Relaxed crystal structures

Y4RuGe8 (P-1), relaxed in r2SCAN:
{"group": "P-1", "cell": {"a": 5.759, "b": 8.302, "c": 11.501, "alpha": 79.81, "beta": 88.5, "gamma": 79.79}, "sites": [["Y", "2i", 0.8211, 0.2169, 0.7861], ["Y", "2i", 0.3228, 0.2007, 0.0411], ["Y", "2i", 0.8239, 0.2107, 0.2849], ["Y", "2i", 0.3246, 0.2028, 0.5334], ["Ru", "2i", 0.7234, 0.6034, 0.7372], ["Ge", "2i", 0.6453, 0.9095, 0.6999], ["Ge", "2i", 0.1501, 0.9025, 0.9476], ["Ge", "2i", 0.6542, 0.8873, 0.2006], ["Ge", "2i", 0.151, 0.8971, 0.4523], ["Ge", "2i", 0.4743, 0.4918, 0.611], ["Ge", "2i", 0.0353, 0.5018, 0.6079], ["Ge", "2i", 0.4626, 0.5021, 0.8923], ["Ge", "2i", 0.0295, 0.4905, 0.8913]]}

YRuGeH (P4/nmm), relaxed in r2SCAN:
{"group": "P4/nmm", "origin": 2, "cell": {"a": 4.09, "c": 7.253}, "sites": [["Y", "2c", 0.25, 0.25, 0.6592], ["Ru", "2a", 0.75, 0.25, 0], ["Ge", "2c", 0.25, 0.25, 0.1835], ["H", "2b", 0.75, 0.25, 0.5]]}

BaRhGeH (P4/nmm), relaxed in r2SCAN:
{"group": "P4/nmm", "origin": 2, "cell": {"a": 4.201, "c": 9.43}, "sites": [["Ba", "2c", 0.25, 0.25, 0.6659], ["Rh", "2a", 0.75, 0.25, 0], ["Ge", "2c", 0.25, 0.25, 0.1321], ["H", "2b", 0.75, 0.25, 0.5]]}

Ba3Ni2Ge2H3F (Imm2), relaxed in r2SCAN:
{"group": "Imm2", "cell": {"a": 4.257, "b": 4.262, "c": 24.48}, "sites": [["Ba", "2a", 0, 0, 0], ["Ba", "2a", 0, 0, 0.6286], ["Ba", "2a", 0, 0, 0.3692], ["Ge", "2a", 0, 0, 0.2082], ["Ge", "2a", 0, 0, 0.7902], ["Ni", "2b", 0, 0.5, 0.2489], ["Ni", "2b", 0, 0.5, 0.7491], ["F", "2b", 0, 0.5, 0.0641], ["H", "2b", 0, 0.5, 0.5658], ["H", "2b", 0, 0.5, 0.9334], ["H", "2b", 0, 0.5, 0.4337]]}

La3Co2Ge2H3O (Imm2), relaxed in r2SCAN:
{"group": "Imm2", "cell": {"a": 4.065, "b": 4.085, "c": 21.706}, "sites": [["La", "2a", 0, 0, 0], ["La", "2a", 0, 0, 0.6237], ["La", "2a", 0, 0, 0.3614], ["Ge", "2a", 0, 0, 0.1925], ["Ge", "2a", 0, 0, 0.8002], ["Co", "2b", 0, 0.5, 0.2461], ["Co", "2b", 0, 0.5, 0.7459], ["O", "2b", 0, 0.5, 0.0536], ["H", "2b", 0, 0.5, 0.5609], ["H", "2b", 0, 0.5, 0.9272], ["H", "2b", 0, 0.5, 0.4343]]}

Sr3Ni2Ge2H3F (Imm2), relaxed in r2SCAN:
{"group": "Imm2", "cell": {"a": 4.09, "b": 4.097, "c": 22.745}, "sites": [["Sr", "2a", 0, 0, 0], ["Sr", "2a", 0, 0, 0.6246], ["Sr", "2a", 0, 0, 0.3742], ["Ge", "2a", 0, 0, 0.2011], ["Ge", "2a", 0, 0, 0.7995], ["Ni", "2b", 0, 0.5, 0.25], ["Ni", "2b", 0, 0.5, 0.7501], ["F", "2b", 0, 0.5, 0.0623], ["H", "2b", 0, 0.5, 0.5641], ["H", "2b", 0, 0.5, 0.9354], ["H", "2b", 0, 0.5, 0.4363]]}

SrRhGeH (P4/mmm), relaxed in r2SCAN:
{"group": "P4/mmm", "cell": {"a": 4.17, "c": 16.879}, "sites": [["Sr", "1a", 0, 0, 0], ["Sr", "1b", 0, 0, 0.5], ["Sr", "2h", 0.5, 0.5, 0.334], ["Rh", "4i", 0, 0.5, 0.1613], ["Ge", "2h", 0.5, 0.5, 0.0873], ["Ge", "2g", 0, 0, 0.2364], ["H", "4i", 0, 0.5, 0.4149]]}

Ba5Rh2Pd2Ge4H5F (I-4m2), relaxed in r2SCAN:
{"group": "I-4m2", "cell": {"a": 4.257, "c": 44.039}, "sites": [["Ba", "2a", 0, 0, 0], ["Ba", "4e", 0, 0, 0.4275], ["Ba", "4e", 0, 0, 0.215], ["Ge", "4e", 0, 0, 0.1149], ["Ge", "4e", 0, 0, 0.3277], ["Pd", "4f", 0, 0.5, 0.1436], ["Rh", "4f", 0, 0.5, 0.8563], ["H", "4f", 0, 0.5, 0.0369], ["H", "4f", 0, 0.5, 0.9631], ["H", "2c", 0, 0.5, 0.25], ["F", "2d", 0, 0.5, 0.75]]}

Ba3CaRh4Ge4H4 (P4/mmm), relaxed in r2SCAN:
{"group": "P4/mmm", "cell": {"a": 4.208, "c": 17.845}, "sites": [["Ca", "1a", 0, 0, 0], ["Ba", "1b", 0, 0, 0.5], ["Ba", "2h", 0.5, 0.5, 0.3192], ["Rh", "4i", 0, 0.5, 0.1423], ["Ge", "2h", 0.5, 0.5, 0.0735], ["Ge", "2g", 0, 0, 0.2122], ["H", "4i", 0, 0.5, 0.4079]]}

Sr4ThRh4Ge4H5F (I-4m2), relaxed in r2SCAN:
{"group": "I-4m2", "cell": {"a": 4.164, "c": 39.005}, "sites": [["Th", "2a", 0, 0, 0], ["Sr", "4e", 0, 0, 0.359], ["Sr", "4e", 0, 0, 0.2133], ["Ge", "4e", 0, 0, 0.467], ["Ge", "4e", 0, 0, 0.0994], ["Rh", "4f", 0, 0.5, 0.0661], ["Rh", "4f", 0, 0.5, 0.9339], ["H", "4f", 0, 0.5, 0.1764], ["H", "4f", 0, 0.5, 0.824], ["H", "2c", 0, 0.5, 0.25], ["F", "2d", 0, 0.5, 0.75]]}

Sr5Rh2Pd2Ge4H5F (I-4m2), relaxed in r2SCAN:
{"group": "I-4m2", "cell": {"a": 4.131, "c": 40.586}, "sites": [["Sr", "2a", 0, 0, 0], ["Sr", "4e", 0, 0, 0.355], ["Sr", "4e", 0, 0, 0.2145], ["Ge", "4e", 0, 0, 0.4624], ["Ge", "4e", 0, 0, 0.1047], ["Pd", "4f", 0, 0.5, 0.0707], ["Rh", "4f", 0, 0.5, 0.9295], ["H", "4f", 0, 0.5, 0.1788], ["H", "4f", 0, 0.5, 0.8213], ["H", "2c", 0, 0.5, 0.25], ["F", "2d", 0, 0.5, 0.75]]}

Ba5Rh2Pd2Ge4H5F (I-4m2), relaxed in PBEsol:
{"group": "I-4m2", "cell": {"a": 4.18, "c": 43.731}, "sites": [["Ba", "2a", 0, 0, 0], ["Ba", "4e", 0, 0, 0.4279], ["Ba", "4e", 0, 0, 0.2151], ["Ge", "4e", 0, 0, 0.1134], ["Ge", "4e", 0, 0, 0.3266], ["Pd", "4f", 0, 0.5, 0.1434], ["Rh", "4f", 0, 0.5, 0.8566], ["H", "4f", 0, 0.5, 0.0369], ["H", "4f", 0, 0.5, 0.9631], ["H", "2c", 0, 0.5, 0.25], ["F", "2d", 0, 0.5, 0.75]]}

Sr5Rh2Pd2Ge4H5F (I-4m2), relaxed in PBEsol:
{"group": "I-4m2", "cell": {"a": 4.075, "c": 40.272}, "sites": [["Sr", "2a", 0, 0, 0], ["Sr", "4e", 0, 0, 0.4312], ["Sr", "4e", 0, 0, 0.2166], ["Ge", "4e", 0, 0, 0.1077], ["Ge", "4e", 0, 0, 0.3236], ["Pd", "4f", 0, 0.5, 0.1421], ["Rh", "4f", 0, 0.5, 0.8579], ["H", "4f", 0, 0.5, 0.0355], ["H", "4f", 0, 0.5, 0.9645], ["H", "2c", 0, 0.5, 0.25], ["F", "2d", 0, 0.5, 0.75]]}

Ba2Sr3Rh2Pd2Ge4H5F (Imm2), relaxed in PBEsol:
{"group": "Imm2", "cell": {"a": 4.092, "b": 4.101, "c": 41.941}, "sites": [["Sr", "2a", 0, 0, 0], ["Sr", "2a", 0, 0, 0.4338], ["Sr", "2a", 0, 0, 0.5661], ["Ba", "2a", 0, 0, 0.2135], ["Ba", "2a", 0, 0, 0.7877], ["Ge", "2a", 0, 0, 0.1045], ["Ge", "2a", 0, 0, 0.8967], ["Ge", "2a", 0, 0, 0.3314], ["Ge", "2a", 0, 0, 0.6697], ["Pd", "2b", 0, 0.5, 0.137], ["Pd", "2b", 0, 0.5, 0.364], ["Rh", "2b", 0, 0.5, 0.8641], ["Rh", "2b", 0, 0.5, 0.637], ["F", "2b", 0, 0.5, 0.0328], ["H", "2b", 0, 0.5, 0.4662], ["H", "2b", 0, 0.5, 0.9654], ["H", "2b", 0, 0.5, 0.5345], ["H", "2b", 0, 0.5, 0.2505], ["H", "2b", 0, 0.5, 0.7507]]}

Ba4SrRh2Pd2Ge4H5F (Imm2), relaxed in PBEsol:
{"group": "Imm2", "cell": {"a": 4.131, "b": 4.131, "c": 43.439}, "sites": [["Sr", "2a", 0, 0, 0.0002], ["Ba", "2a", 0, 0, 0.4312], ["Ba", "2a", 0, 0, 0.5684], ["Ba", "2a", 0, 0, 0.2145], ["Ba", "2a", 0, 0, 0.7855], ["Ge", "2a", 0, 0, 0.1107], ["Ge", "2a", 0, 0, 0.8893], ["Ge", "2a", 0, 0, 0.3274], ["Ge", "2a", 0, 0, 0.6725], ["Pd", "2b", 0, 0.5, 0.1416], ["Pd", "2b", 0, 0.5, 0.3583], ["Rh", "2b", 0, 0.5, 0.8583], ["Rh", "2b", 0, 0.5, 0.6416], ["F", "2b", 0, 0.5, 0.0318], ["H", "2b", 0, 0.5, 0.4673], ["H", "2b", 0, 0.5, 0.9664], ["H", "2b", 0, 0.5, 0.5331], ["H", "2b", 0, 0.5, 0.25], ["H", "2b", 0, 0.5, 0.75]]}

Ba4SrRh2Pd2Ge4H5F (Imm2), relaxed in r2SCAN:
{"group": "Imm2", "cell": {"a": 4.192, "b": 4.192, "c": 43.934}, "sites": [["Sr", "2a", 0, 0, 0.0005], ["Ba", "2a", 0, 0, 0.4313], ["Ba", "2a", 0, 0, 0.5684], ["Ba", "2a", 0, 0, 0.2142], ["Ba", "2a", 0, 0, 0.7857], ["Ge", "2a", 0, 0, 0.1116], ["Ge", "2a", 0, 0, 0.8883], ["Ge", "2a", 0, 0, 0.3287], ["Ge", "2a", 0, 0, 0.6712], ["Pd", "2b", 0, 0.5, 0.1414], ["Pd", "2b", 0, 0.5, 0.3585], ["Rh", "2b", 0, 0.5, 0.8585], ["Rh", "2b", 0, 0.5, 0.6414], ["F", "2b", 0, 0.5, 0.032], ["H", "2b", 0, 0.5, 0.4676], ["H", "2b", 0, 0.5, 0.9668], ["H", "2b", 0, 0.5, 0.5331], ["H", "2b", 0, 0.5, 0.2499], ["H", "2b", 0, 0.5, 0.7499]]}
